Relaxed surfaces of ThSbSe (P4/nmm)

Miller indices refer to the conventional cell with roughly a = 4.3 Å, c = 8.8 Å. A slab's termination, or an adsorbate's site, needn't be the most stable one. Unless it was free, the lattice is the bulk crystal's, which may come from another functional.

A (001) slab (4 Sb, 4 Se and 4 Th atoms), relaxed in r2SCAN+rVV10:
12
Lattice="4.2659 0 0 0 4.2659 0 0 0 30.8216" pbc="T T F"
Se 3.199 3.199 7.72
Th 1.066 1.066 8.593
Sb 3.199 1.066 11.031
Sb 1.066 3.199 11.031
Th 3.199 3.199 13.533
Se 1.066 1.066 14.256
Se 3.199 3.199 16.565
Th 1.066 1.066 17.288
Sb 3.199 1.066 19.79
Sb 1.066 3.199 19.79
Th 3.199 3.199 22.229
Se 1.066 1.066 23.102

A (111) slab (10 Sb, 10 Se and 10 Th atoms), relaxed in r2SCAN+rVV10:
30
Lattice="6.0328 0 0 3.0164 9.2629 0 0 0 28.2456" pbc="T T F"
Se 3.016 2.569 8.075
Th 6.033 1.802 8.202
Sb 4.521 8.268 8.161
Sb 7.545 8.268 8.161
Se 6.033 4.688 8.883
Th 3.016 5.443 9.123
Th 3.016 0.85 10.614
Se 6.033 1.52 11.029
Sb 4.524 7.315 11.258
Sb 7.542 7.315 11.258
Se 3.016 3.734 11.656
Th 6.033 4.44 11.884
Th 3.016 9.155 13.547
Se 3.016 0.589 13.743
Sb 4.53 6.316 14.123
Sb 7.535 6.316 14.123
Se 6.033 2.78 14.503
Th 3.016 3.477 14.698
Th 6.033 8.192 16.362
Se 3.016 8.898 16.59
Sb 4.524 5.317 16.987
Sb 7.542 5.317 16.987
Se 3.016 1.849 17.217
Th 6.033 2.519 17.631
Th 3.016 7.189 19.122
Se 6.033 7.944 19.363
Th 3.016 1.567 20.044
Sb 1.512 4.364 20.085
Sb 4.521 4.364 20.085
Se 6.033 0.8 20.171

A (101) slab (8 Sb, 8 Se and 8 Th atoms), relaxed in r2SCAN+rVV10:
24
Lattice="4.2659 0 0 0 9.7417 0 0 0 30.0564" pbc="T T F"
Se 3.199 1.465 7.994
Sb 3.199 7.289 8.072
Th 3.199 4.088 9.342
Th 1.066 9.64 9.348
Sb 1.066 6.48 10.02
Se 1.066 2.568 10.853
Se 3.199 9.334 11.615
Sb 3.199 5.575 12.11
Th 3.199 2.314 13.016
Th 1.066 7.771 13.197
Sb 1.066 4.594 14.062
Se 1.066 0.737 14.6
Se 3.199 7.538 15.456
Sb 3.199 3.681 15.994
Th 3.199 0.504 16.86
Th 1.066 5.961 17.04
Sb 1.066 2.701 17.946
Se 1.066 8.683 18.442
Se 3.199 5.707 19.204
Sb 3.199 1.795 20.037
Th 1.066 4.187 20.714
Th 3.199 8.377 20.708
Sb 1.066 0.986 21.985
Se 1.066 6.811 22.062

A (110) slab (20 Sb, 20 Se and 20 Th atoms), relaxed in r2SCAN+rVV10:
60
Lattice="8.758 0 0 0 12.0657 0 0 0 30.7021" pbc="T T F"
Sb 0.085 1.398 7.828
Sb 0.084 10.617 7.812
Se 5.532 3.024 9.346
Se 3.17 6.029 9.256
Se 5.529 9.022 9.359
Th 6.342 12.039 9.427
Se 3.334 12.055 9.435
Th 2.581 9.129 9.547
Th 2.594 2.926 9.552
Th 6.063 6.028 9.677
Sb 8.753 4.538 10.384
Sb 8.753 7.511 10.446
Sb 0.021 1.527 10.795
Sb 0.025 10.521 10.827
Th 6.276 3.047 12.302
Th 2.415 6.016 12.252
Th 6.273 9.017 12.324
Th 2.543 0 12.367
Se 3.235 3.027 12.405
Se 3.234 9.026 12.401
Se 5.574 12.062 12.374
Se 5.471 6.032 12.452
Sb 8.743 4.538 13.744
Sb 0.007 1.526 13.803
Sb 8.751 7.519 13.77
Sb 0.014 10.54 13.816
Se 5.518 3.013 15.333
Se 3.216 6.035 15.336
Th 2.476 9.038 15.344
Th 6.297 12.047 15.349
Se 3.24 0.004 15.369
Th 2.461 3.035 15.353
Th 6.282 6.045 15.358
Se 5.542 9.047 15.366
Sb 8.751 1.49 16.899
Sb 8.744 4.542 16.887
Sb 0.007 7.563 16.932
Sb 0.015 10.544 16.958
Se 3.184 3.02 18.328
Th 6.215 3.017 18.335
Se 5.524 6.056 18.301
Se 3.287 9.051 18.25
Se 5.523 12.055 18.298
Th 2.485 6.065 18.378
Th 6.343 9.066 18.45
Th 2.482 12.035 18.401
Sb 8.737 1.489 19.907
Sb 8.733 4.561 19.875
Sb 0.005 7.571 20.256
Sb 0.005 10.544 20.318
Th 2.695 9.054 21.025
Th 6.164 0.09 21.15
Th 6.177 5.953 21.155
Th 2.416 3.043 21.275
Se 5.424 3.027 21.267
Se 3.229 6.06 21.343
Se 5.588 9.053 21.446
Se 3.226 12.058 21.356
Sb 8.673 1.618 22.874
Sb 8.674 4.465 22.89
